Relaxed structures from a DFT study of CH adsorbed on Si-terminated tetragonal MoSi2(112) precovered with 7.3 Si per nm²

They can include metastable forms and reference structures, such as a clean host or a free molecule. Learned potentials proposed many of the starting structures, and made any amorphous part.

A slab (CHMo24Si69), relaxed in rev-vdW-DF2 with the first 48 atoms held:
95
Lattice="12.8556 0 0 -3.222 9.6417 0 0 0 25" pbc="T T F"
Si 3.178 3.18 6
Si 9.606 3.18 6
Si -0.039 6.394 6
Si 6.389 6.394 6
Si 3.172 9.608 6
Si 9.6 9.608 6
Si 5.609 2.397 6.673
Si 12.036 2.397 6.673
Si 2.392 5.611 6.673
Si 8.82 5.611 6.673
Si -0.825 8.825 6.673
Si 5.603 8.825 6.673
Mo 1.581 1.583 7.321
Mo 8.009 1.583 7.321
Mo 4.793 4.797 7.321
Mo 11.22 4.797 7.321
Mo 1.576 8.011 7.321
Mo 8.004 8.011 7.321
Si 3.982 0.769 7.968
Si 10.41 0.769 7.968
Si 0.765 3.983 7.968
Si 7.193 3.983 7.968
Si 3.977 7.197 7.968
Si 10.404 7.197 7.968
Si 3.196 3.199 8.641
Si 9.624 3.199 8.641
Si -0.02 6.413 8.641
Si 6.407 6.413 8.641
Si 3.191 9.627 8.641
Si 9.619 9.627 8.641
Mo 5.597 2.385 9.289
Mo 12.024 2.385 9.289
Mo 2.38 5.599 9.289
Mo 8.808 5.599 9.289
Mo -0.836 8.813 9.289
Mo 5.591 8.813 9.289
Si 1.57 1.571 9.937
Si 7.997 1.571 9.937
Si 4.781 4.785 9.937
Si 11.209 4.785 9.937
Si 1.564 7.999 9.937
Si 7.992 7.999 9.937
Si 4 0.787 10.609
Si 10.428 0.787 10.609
Si 0.784 4.001 10.609
Si 7.212 4.001 10.609
Si 3.995 7.215 10.609
Si 10.423 7.215 10.609
Mo 3.191 3.185 11.249
Mo 9.619 3.188 11.298
Mo -0.03 6.41 11.321
Mo 6.401 6.395 11.3
Mo 3.167 9.62 11.264
Mo 9.601 9.625 11.32
Si 2.395 5.601 11.918
Si -0.851 8.807 11.912
Si 5.565 8.828 11.907
Si 5.595 2.377 11.958
Si 12.023 2.383 11.959
Si 8.804 5.577 11.977
Si 1.587 1.582 12.526
Si 4.783 4.794 12.541
Si 11.245 4.817 12.525
Si 8.013 8.03 12.524
Si 7.982 1.558 12.569
Si 1.591 8.011 12.647
Mo 3.965 0.793 13.188
Mo 10.377 0.783 13.165
Mo 0.858 4.011 13.195
Mo 4.027 7.255 13.205
Mo 7.266 4.001 13.304
Mo 10.391 7.235 13.251
Si 3.202 3.187 13.774
Si 9.732 3.213 13.835
Si 6.419 6.325 13.834
Si 3.113 9.598 13.835
Si 12.827 0.016 13.92
Si -0.038 6.356 13.946
Si 2.34 5.75 14.532
Si 5.731 8.584 14.537
Si -0.607 8.658 14.482
Si 8.874 5.597 14.743
Si 7.366 1.939 14.965
Si 1.017 2.119 15.04
Si -1.047 4.149 15.029
Si 5.017 4.346 14.997
Si 8.139 7.818 15.143
Si 11.124 1.49 15.344
Si 4.996 1.938 15.308
Si 2.924 0.868 15.88
Si -1.993 6.237 15.896
Si 4.058 6.383 15.966
Si 9.074 0.661 16.075
C -0.505 2.626 16.108
H -0.48 2.697 17.205

A slab (CHMo24Si69), relaxed in rev-vdW-DF2 with the first 48 atoms held:
95
Lattice="12.8556 0 0 -3.222 9.6417 0 0 0 25" pbc="T T F"
Si 3.178 3.18 6
Si 9.606 3.18 6
Si -0.039 6.394 6
Si 6.389 6.394 6
Si 3.172 9.608 6
Si 9.6 9.608 6
Si 5.609 2.397 6.673
Si 12.036 2.397 6.673
Si 2.392 5.611 6.673
Si 8.82 5.611 6.673
Si -0.825 8.825 6.673
Si 5.603 8.825 6.673
Mo 1.581 1.583 7.321
Mo 8.009 1.583 7.321
Mo 4.793 4.797 7.321
Mo 11.22 4.797 7.321
Mo 1.576 8.011 7.321
Mo 8.004 8.011 7.321
Si 3.982 0.769 7.968
Si 10.41 0.769 7.968
Si 0.765 3.983 7.968
Si 7.193 3.983 7.968
Si 3.977 7.197 7.968
Si 10.404 7.197 7.968
Si 3.196 3.199 8.641
Si 9.624 3.199 8.641
Si -0.02 6.413 8.641
Si 6.407 6.413 8.641
Si 3.191 9.627 8.641
Si 9.619 9.627 8.641
Mo 5.597 2.385 9.289
Mo 12.024 2.385 9.289
Mo 2.38 5.599 9.289
Mo 8.808 5.599 9.289
Mo -0.836 8.813 9.289
Mo 5.591 8.813 9.289
Si 1.57 1.571 9.937
Si 7.997 1.571 9.937
Si 4.781 4.785 9.937
Si 11.209 4.785 9.937
Si 1.564 7.999 9.937
Si 7.992 7.999 9.937
Si 4 0.787 10.609
Si 10.428 0.787 10.609
Si 0.784 4.001 10.609
Si 7.212 4.001 10.609
Si 3.995 7.215 10.609
Si 10.423 7.215 10.609
Mo 3.198 3.18 11.253
Mo 9.598 3.185 11.284
Mo -0.038 6.409 11.316
Mo 6.394 6.397 11.29
Mo 3.176 9.612 11.278
Mo 9.606 9.616 11.287
Si 2.381 5.57 11.899
Si 8.81 5.589 11.949
Si -0.84 8.826 11.892
Si 5.608 2.373 11.957
Si 12.017 2.377 11.987
Si 5.578 8.827 11.98
Si 1.593 1.588 12.531
Si 4.791 4.801 12.548
Si 11.226 4.801 12.523
Si 8.006 8.032 12.506
Si 8.015 1.536 12.607
Si 1.574 8.017 12.63
Mo 3.99 0.788 13.18
Mo 10.474 0.797 13.237
Mo 0.838 4.019 13.228
Mo 3.984 7.206 13.184
Mo 10.407 7.268 13.218
Mo 7.264 4.034 13.325
Si 0.038 0.034 13.847
Si 9.676 3.147 13.81
Si 3.218 3.203 13.78
Si 6.482 6.478 13.803
Si 3.136 9.602 13.824
Si -0.093 6.379 13.928
Si 2.217 5.839 14.444
Si -0.633 8.677 14.462
Si 8.953 5.547 14.625
Si 7.359 1.905 15.018
Si 1.06 1.991 14.983
Si -1.274 4.286 15.002
Si 5.116 4.296 14.969
Si 7.962 8.217 14.984
Si 5.095 8.128 15.176
Si 4.987 1.91 15.298
Si 11.563 1.922 15.505
Si 9.295 0.63 15.576
Si 2.965 0.792 15.952
Si 3.944 6.164 15.976
Si 10.676 6.387 15.967
C 10.537 1.169 16.757
H 10.553 1.239 17.844

A slab (CHMo24Si69), relaxed in rev-vdW-DF2 with the first 48 atoms held:
95
Lattice="12.8556 0 0 -3.222 9.6417 0 0 0 25" pbc="T T F"
Si 3.178 3.18 6
Si 9.606 3.18 6
Si -0.039 6.394 6
Si 6.389 6.394 6
Si 3.172 9.608 6
Si 9.6 9.608 6
Si 5.609 2.397 6.673
Si 12.036 2.397 6.673
Si 2.392 5.611 6.673
Si 8.82 5.611 6.673
Si -0.825 8.825 6.673
Si 5.603 8.825 6.673
Mo 1.581 1.583 7.321
Mo 8.009 1.583 7.321
Mo 4.793 4.797 7.321
Mo 11.22 4.797 7.321
Mo 1.576 8.011 7.321
Mo 8.004 8.011 7.321
Si 3.982 0.769 7.968
Si 10.41 0.769 7.968
Si 0.765 3.983 7.968
Si 7.193 3.983 7.968
Si 3.977 7.197 7.968
Si 10.404 7.197 7.968
Si 3.196 3.199 8.641
Si 9.624 3.199 8.641
Si -0.02 6.413 8.641
Si 6.407 6.413 8.641
Si 3.191 9.627 8.641
Si 9.619 9.627 8.641
Mo 5.597 2.385 9.289
Mo 12.024 2.385 9.289
Mo 2.38 5.599 9.289
Mo 8.808 5.599 9.289
Mo -0.836 8.813 9.289
Mo 5.591 8.813 9.289
Si 1.57 1.571 9.937
Si 7.997 1.571 9.937
Si 4.781 4.785 9.937
Si 11.209 4.785 9.937
Si 1.564 7.999 9.937
Si 7.992 7.999 9.937
Si 4 0.787 10.609
Si 10.428 0.787 10.609
Si 0.784 4.001 10.609
Si 7.212 4.001 10.609
Si 3.995 7.215 10.609
Si 10.423 7.215 10.609
Mo 3.191 3.176 11.258
Mo 9.606 3.173 11.277
Mo -0.026 6.397 11.307
Mo 6.404 6.406 11.303
Mo 3.186 9.623 11.287
Mo 9.592 9.627 11.294
Si 2.375 5.578 11.926
Si -0.838 8.831 11.907
Si 5.597 8.825 11.882
Si 5.598 2.382 11.962
Si 12.02 2.372 11.969
Si 8.821 5.582 11.953
Si 1.577 1.557 12.543
Si 4.782 4.811 12.54
Si 11.219 4.812 12.53
Si 8.041 8.016 12.53
Si 8 1.572 12.566
Si 1.594 8.008 12.641
Mo -2.399 7.253 13.15
Mo 3.999 0.795 13.203
Mo 0.841 3.991 13.245
Mo 4.006 7.243 13.182
Mo 10.4 0.766 13.276
Mo 7.244 4.048 13.296
Si 3.212 3.187 13.765
Si 9.628 3.237 13.788
Si 6.371 6.444 13.835
Si 3.104 9.624 13.845
Si 0 6.361 13.886
Si 9.598 9.543 13.929
Si 2.358 5.655 14.539
Si -0.602 8.597 14.473
Si 5.43 8.835 14.485
Si 8.732 5.866 14.639
Si 1.091 1.866 14.965
Si 7.37 2.03 15.014
Si -1.397 4.435 14.963
Si 4.995 4.385 15.009
Si 4.964 1.985 15.339
Si 7.812 8.295 15.263
Si 11.606 2.139 15.395
Si 9.527 1.188 15.834
Si 10.571 6.487 15.93
Si 2.993 0.734 15.956
Si 3.985 6.382 15.979
C 6.216 8.969 16.169
H 5.873 8.514 17.108

A slab (CHMo24Si69), relaxed in rev-vdW-DF2 with the first 48 atoms held:
95
Lattice="12.8556 0 0 -3.222 9.6417 0 0 0 25" pbc="T T F"
Si 3.178 3.18 6
Si 9.606 3.18 6
Si -0.039 6.394 6
Si 6.389 6.394 6
Si 3.172 9.608 6
Si 9.6 9.608 6
Si 5.609 2.397 6.673
Si 12.036 2.397 6.673
Si 2.392 5.611 6.673
Si 8.82 5.611 6.673
Si -0.825 8.825 6.673
Si 5.603 8.825 6.673
Mo 1.581 1.583 7.321
Mo 8.009 1.583 7.321
Mo 4.793 4.797 7.321
Mo 11.22 4.797 7.321
Mo 1.576 8.011 7.321
Mo 8.004 8.011 7.321
Si 3.982 0.769 7.968
Si 10.41 0.769 7.968
Si 0.765 3.983 7.968
Si 7.193 3.983 7.968
Si 3.977 7.197 7.968
Si 10.404 7.197 7.968
Si 3.196 3.199 8.641
Si 9.624 3.199 8.641
Si -0.02 6.413 8.641
Si 6.407 6.413 8.641
Si 3.191 9.627 8.641
Si 9.619 9.627 8.641
Mo 5.597 2.385 9.289
Mo 12.024 2.385 9.289
Mo 2.38 5.599 9.289
Mo 8.808 5.599 9.289
Mo -0.836 8.813 9.289
Mo 5.591 8.813 9.289
Si 1.57 1.571 9.937
Si 7.997 1.571 9.937
Si 4.781 4.785 9.937
Si 11.209 4.785 9.937
Si 1.564 7.999 9.937
Si 7.992 7.999 9.937
Si 4 0.787 10.609
Si 10.428 0.787 10.609
Si 0.784 4.001 10.609
Si 7.212 4.001 10.609
Si 3.995 7.215 10.609
Si 10.423 7.215 10.609
Mo 3.19 3.194 11.28
Mo 9.617 3.179 11.266
Mo -0.033 6.404 11.325
Mo 6.4 6.398 11.299
Mo 3.175 9.619 11.261
Mo 9.603 9.615 11.282
Si 5.594 2.388 11.949
Si 2.391 5.593 11.935
Si 8.79 5.588 11.943
Si -0.842 8.825 11.908
Si 5.596 8.805 11.908
Si 12.028 2.375 11.96
Si 8.005 1.547 12.538
Si 1.597 1.584 12.518
Si 11.219 4.816 12.529
Si 8.004 8.003 12.506
Si 4.812 4.848 12.595
Si 1.59 8.018 12.639
Mo 3.985 0.788 13.199
Mo 10.441 0.76 13.226
Mo 7.288 3.959 13.246
Mo 3.997 7.288 13.165
Mo 10.4 7.257 13.228
Mo 0.819 3.999 13.257
Si 0.022 0.016 13.829
Si 9.663 3.141 13.769
Si 3.221 3.207 13.82
Si 3.132 9.635 13.801
Si 0.021 6.364 13.904
Si 6.33 6.335 14.246
Si 2.396 5.744 14.55
Si -0.586 8.599 14.469
Si 5.502 8.788 14.525
Si 8.865 5.53 14.569
Si 5.244 4.023 14.936
Si 1.092 1.927 14.965
Si 7.481 1.931 14.991
Si -1.383 4.365 14.995
Si 8.119 8.106 15.019
Si 11.515 1.974 15.29
Si 5.071 1.73 15.391
C 5.443 5.657 15.823
Si 2.962 0.723 15.953
Si 9.438 0.836 15.964
Si 10.499 6.393 15.992
Si 3.908 6.829 16.013
H 6.079 5.549 16.72

A slab (CHMo24Si69), relaxed in rev-vdW-DF2 with the first 48 atoms held:
95
Lattice="12.8556 0 0 -3.222 9.6417 0 0 0 25" pbc="T T F"
Si 3.178 3.18 6
Si 9.606 3.18 6
Si -0.039 6.394 6
Si 6.389 6.394 6
Si 3.172 9.608 6
Si 9.6 9.608 6
Si 5.609 2.397 6.673
Si 12.036 2.397 6.673
Si 2.392 5.611 6.673
Si 8.82 5.611 6.673
Si -0.825 8.825 6.673
Si 5.603 8.825 6.673
Mo 1.581 1.583 7.321
Mo 8.009 1.583 7.321
Mo 4.793 4.797 7.321
Mo 11.22 4.797 7.321
Mo 1.576 8.011 7.321
Mo 8.004 8.011 7.321
Si 3.982 0.769 7.968
Si 10.41 0.769 7.968
Si 0.765 3.983 7.968
Si 7.193 3.983 7.968
Si 3.977 7.197 7.968
Si 10.404 7.197 7.968
Si 3.196 3.199 8.641
Si 9.624 3.199 8.641
Si -0.02 6.413 8.641
Si 6.407 6.413 8.641
Si 3.191 9.627 8.641
Si 9.619 9.627 8.641
Mo 5.597 2.385 9.289
Mo 12.024 2.385 9.289
Mo 2.38 5.599 9.289
Mo 8.808 5.599 9.289
Mo -0.836 8.813 9.289
Mo 5.591 8.813 9.289
Si 1.57 1.571 9.937
Si 7.997 1.571 9.937
Si 4.781 4.785 9.937
Si 11.209 4.785 9.937
Si 1.564 7.999 9.937
Si 7.992 7.999 9.937
Si 4 0.787 10.609
Si 10.428 0.787 10.609
Si 0.784 4.001 10.609
Si 7.212 4.001 10.609
Si 3.995 7.215 10.609
Si 10.423 7.215 10.609
Mo 3.185 3.19 11.273
Mo 9.611 3.187 11.25
Mo -0.027 6.396 11.323
Mo 6.38 6.408 11.335
Mo 3.181 9.603 11.273
Mo 9.606 9.619 11.274
Si 5.601 2.373 11.94
Si 12.025 2.386 11.941
Si 2.39 5.588 11.909
Si -0.847 8.821 11.898
Si 5.586 8.83 11.944
Si 8.814 5.583 11.951
Si 1.586 1.567 12.539
Si 8.004 1.556 12.543
Si 11.216 4.795 12.533
Si 8.005 8.051 12.491
Si 4.791 4.797 12.567
Si 1.596 8.021 12.64
Mo 3.987 0.783 13.194
Mo 10.437 0.822 13.181
Mo 10.394 7.259 13.224
Mo 0.838 3.983 13.261
Mo 7.261 3.977 13.251
Mo 4.018 7.266 13.324
Si 3.251 3.201 13.791
Si 9.652 3.178 13.778
Si 3.16 9.638 13.827
Si -0.075 6.37 13.893
Si 6.485 6.354 13.902
Si 9.599 9.639 13.851
Si 2.22 5.703 14.449
Si -0.616 8.637 14.461
Si 5.823 8.737 14.626
Si 8.805 5.582 14.661
Si 1.092 1.892 14.982
Si 7.421 1.984 14.951
Si 5.222 4.142 14.95
Si -1.323 4.273 14.962
Si 8.144 7.936 15.079
Si 5.038 1.802 15.346
Si 11.537 1.918 15.308
C 3.239 6.742 15.507
Si 9.39 0.993 15.889
Si 4.996 6.339 15.94
Si 10.632 6.338 15.938
Si 2.977 0.727 15.974
H 2.752 7.554 16.061
